Relaxed surfaces of BaSr2S3Sb6Sc6Zr6 (Immm)

Miller indices refer to the conventional cell with roughly a = 4.2 Å, b = 12.6 Å, c = 21.3 Å. A slab's termination, or an adsorbate's site, needn't be the most stable one. Unless it was free, the lattice is the bulk crystal's, which may come from another functional.

A (001) slab with BaS3Sr2 beyond the crystal's formula (Ba2S6Sb6Sc6Sr4Zr6), relaxed in PBEsol:
30
Lattice="4.1844 0 0 0 12.5883 0 0 0 26.5306" pbc="T T F"
Ba 0 0 7.769
Sr 0 4.248 7.949
Sr 0 8.341 7.949
S 2.092 2.229 7.959
S 2.092 6.294 7.988
S 2.092 10.359 7.959
Sc 2.092 2.097 10.565
Sc 2.092 6.294 10.608
Sc 2.092 10.491 10.565
Sb 0 0 11.083
Sb 0 4.199 11.129
Sb 0 8.389 11.129
Zr 2.092 0 13.251
Zr 0 2.092 13.254
Zr 2.092 4.203 13.277
Zr 0 6.294 13.28
Zr 2.092 8.386 13.277
Zr 0 10.497 13.254
Sb 2.092 2.095 15.401
Sb 2.092 6.294 15.447
Sb 2.092 10.493 15.401
Sc 0 0 15.923
Sc 0 4.197 15.965
Sc 0 8.392 15.965
S 0 0 18.542
Sr 2.092 2.047 18.582
S 0 4.065 18.571
S 0 8.524 18.571
Sr 2.092 10.542 18.582
Ba 2.092 6.294 18.762

A (001) slab with Ba2S4Sr4 beyond the crystal's formula (Ba4S10Sb12Sc12Sr8Zr12), relaxed in PBEsol:
58
Lattice="4.1844 0 0 0 25.1766 0 0 0 26.5306" pbc="T T F"
Ba 0 12.604 7.74
Ba 0 25.165 7.751
Sr 0 4.207 7.931
Sr 0 8.33 7.927
S 2.092 10.363 7.942
Sr 0 20.978 7.928
S 2.092 2.166 7.965
S 2.092 6.263 7.974
S 2.092 14.851 7.954
Sr 0 16.878 7.953
S 2.092 18.953 8.019
Sc 2.092 2.046 10.555
Sc 2.092 6.272 10.591
Sc 2.092 10.488 10.551
Sc 2.092 14.713 10.557
Sc 2.092 18.926 10.618
Sc 2.092 23.084 10.635
Sb 0 0.002 11.094
Sb 0 4.167 11.108
Sb 0 8.377 11.109
Sb 0 12.602 11.052
Sb 0 16.815 11.138
Sb 0 20.976 11.148
Zr 2.092 4.191 13.248
Zr 0 10.507 13.214
Zr 2.092 12.592 13.208
Zr 0 14.682 13.24
Zr 2.092 0.026 13.28
Zr 0 2.103 13.283
Zr 0 6.268 13.251
Zr 2.092 8.38 13.262
Zr 2.092 16.789 13.291
Zr 0 18.878 13.322
Zr 2.092 20.964 13.316
Zr 0 23.091 13.268
Sb 2.092 2.127 15.422
Sb 2.092 6.292 15.436
Sb 2.092 10.494 15.383
Sb 2.092 14.656 15.393
Sb 2.092 23.094 15.421
Sb 2.092 18.869 15.478
Sc 0 0.022 15.939
Sc 0 8.387 15.895
Sc 0 12.545 15.913
Sc 0 4.248 15.975
Sc 0 16.758 15.973
Sc 0 20.983 15.98
S 0 12.518 18.512
S 0 0.031 18.556
Sr 2.092 2.087 18.599
S 0 4.128 18.565
Sr 2.092 10.493 18.603
Sr 2.092 14.593 18.577
S 0 16.619 18.576
S 0 21.108 18.589
Sr 2.092 23.141 18.603
Ba 2.092 6.306 18.779
Ba 2.092 18.867 18.791

A (001) slab with S6Sr4 beyond the crystal's formula (Ba2S12Sb12Sc12Sr8Zr12), relaxed in PBEsol:
58
Lattice="8.3688 0 0 0 12.5883 0 0 0 26.5306" pbc="T T F"
Ba 0.003 0 7.628
Sr 4.186 4.128 7.897
Sr 0 4.271 7.93
Sr 0 8.317 7.93
Sr 4.186 8.46 7.897
S 2.143 6.294 8.027
S 6.227 6.294 8.028
S 2.016 2.254 8.067
S 6.354 2.251 8.064
S 2.016 10.334 8.067
S 6.354 10.337 8.064
Sc 2.109 2.089 10.532
Sc 6.26 2.084 10.529
Sc 2.109 10.5 10.532
Sc 6.26 10.505 10.529
Sc 2.1 6.294 10.611
Sc 6.27 6.294 10.612
Sb 4.181 0 11.049
Sb 0.004 0 11.066
Sb 4.187 4.195 11.129
Sb 8.366 4.205 11.138
Sb 4.187 8.393 11.129
Sb 8.366 8.383 11.138
Zr 2.093 0 13.247
Zr 6.276 0 13.233
Zr 0.001 2.092 13.246
Zr 0.001 10.496 13.246
Zr 4.183 2.086 13.256
Zr 2.093 4.208 13.274
Zr 6.276 4.202 13.284
Zr 0.001 6.294 13.297
Zr 4.184 6.294 13.283
Zr 2.093 8.38 13.274
Zr 6.276 8.386 13.284
Zr 4.183 10.502 13.256
Sb 2.089 2.099 15.402
Sb 6.279 2.089 15.393
Sb 2.089 10.489 15.402
Sb 6.279 10.499 15.393
Sb 2.096 6.294 15.481
Sb 6.273 6.294 15.464
Sc 0.007 0 15.918
Sc 4.177 0 15.92
Sc 0.017 4.21 16.001
Sc 4.168 4.206 15.999
Sc 0.017 8.378 16.001
Sc 4.168 8.383 15.999
S 0.05 0 18.502
S 4.134 0 18.503
S 4.26 4.04 18.464
S 8.292 4.043 18.466
S 4.26 8.548 18.464
S 8.292 8.545 18.466
Sr 6.277 2.023 18.601
Sr 2.091 2.166 18.634
Sr 2.091 10.422 18.634
Sr 6.277 10.565 18.601
Ba 6.273 6.294 18.903

A (001) slab with Ba2S2Sr2 beyond the crystal's formula (Ba4S8Sb12Sc12Sr6Zr12), relaxed in PBEsol:
54
Lattice="4.1844 0 0 0 25.1766 0 0 0 26.5306" pbc="T T F"
Ba 0 25.166 7.739
Sr 0 4.297 7.949
Ba 0 12.751 7.875
Sr 0 20.854 7.854
S 2.092 22.895 7.919
S 2.092 2.252 7.951
S 2.092 6.375 8.012
Sr 0 8.459 7.976
S 2.092 10.512 8.035
Sc 2.092 2.111 10.549
Sc 2.092 23.069 10.499
Sc 2.092 6.319 10.621
Sc 2.092 10.562 10.621
Sc 2.092 18.856 10.639
Sc 2.092 14.641 10.754
Sb 0 16.738 10.994
Sb 0 21.017 11.038
Sb 0 0.007 11.061
Sb 0 4.213 11.133
Sb 0 8.421 11.157
Sb 0 12.563 11.199
Zr 0 18.9 13.147
Zr 0 2.087 13.241
Zr 2.092 16.772 13.206
Zr 2.092 21.015 13.183
Zr 0 23.092 13.228
Zr 2.092 25.17 13.24
Zr 2.092 4.207 13.289
Zr 0 6.301 13.29
Zr 2.092 8.378 13.302
Zr 0 10.456 13.348
Zr 0 14.699 13.325
Zr 2.092 12.571 13.384
Sb 2.092 18.907 15.331
Sb 2.092 2.081 15.398
Sb 2.092 23.05 15.374
Sb 2.092 6.287 15.47
Sb 2.092 10.454 15.492
Sb 2.092 14.733 15.537
Sc 0 16.83 15.777
Sc 0 12.614 15.892
Sc 0 20.909 15.909
Sc 0 25.152 15.91
Sc 0 4.183 15.981
Sc 0 8.401 16.031
S 0 20.958 18.495
S 0 25.095 18.519
Sr 2.092 1.997 18.582
S 0 4.042 18.579
S 0 8.575 18.611
Sr 2.092 23.012 18.554
Sr 2.092 10.616 18.677
Ba 2.092 18.719 18.655
Ba 2.092 6.304 18.792

A (001) slab with Ba2 beyond the crystal's formula (Ba4S6Sb12Sc12Sr4Zr12), relaxed in PBEsol:
50
Lattice="4.1844 0 0 0 25.1766 0 0 0 26.5306" pbc="T T F"
Ba 0 25.142 7.736
S 2.092 2.193 7.946
Sr 0 4.253 7.936
Ba 0 12.696 7.895
S 2.092 6.335 8.03
Sr 0 8.42 8.025
S 2.092 10.471 8.065
Sc 2.092 2.078 10.527
Sc 2.092 6.317 10.635
Sc 2.092 10.533 10.645
Sc 2.092 23.135 10.62
Sc 2.092 14.616 10.768
Sc 2.092 18.864 10.774
Sb 0 21.011 10.883
Sb 0 16.733 11
Sb 0 0.066 11.06
Sb 0 4.195 11.114
Sb 0 8.419 11.215
Sb 0 12.526 11.219
Zr 0 18.931 13.129
Zr 2.092 21.017 13.086
Zr 0 23.094 13.141
Zr 2.092 0.038 13.238
Zr 2.092 16.785 13.218
Zr 0 2.111 13.274
Zr 2.092 4.183 13.256
Zr 0 6.256 13.292
Zr 0 14.686 13.312
Zr 2.092 8.377 13.389
Zr 0 10.453 13.445
Zr 2.092 12.54 13.402
Sb 2.092 18.945 15.311
Sb 2.092 23.052 15.316
Sb 2.092 2.099 15.417
Sb 2.092 6.229 15.47
Sb 2.092 14.738 15.53
Sb 2.092 10.459 15.648
Sc 0 12.607 15.757
Sc 0 16.855 15.762
Sc 0 8.335 15.91
Sc 0 20.938 15.886
Sc 0 25.154 15.896
Sc 0 4.216 16.004
S 0 21 18.465
Sr 2.092 23.051 18.506
S 0 25.135 18.5
Sr 2.092 2.041 18.595
S 0 4.101 18.585
Ba 2.092 18.775 18.636
Ba 2.092 6.329 18.795
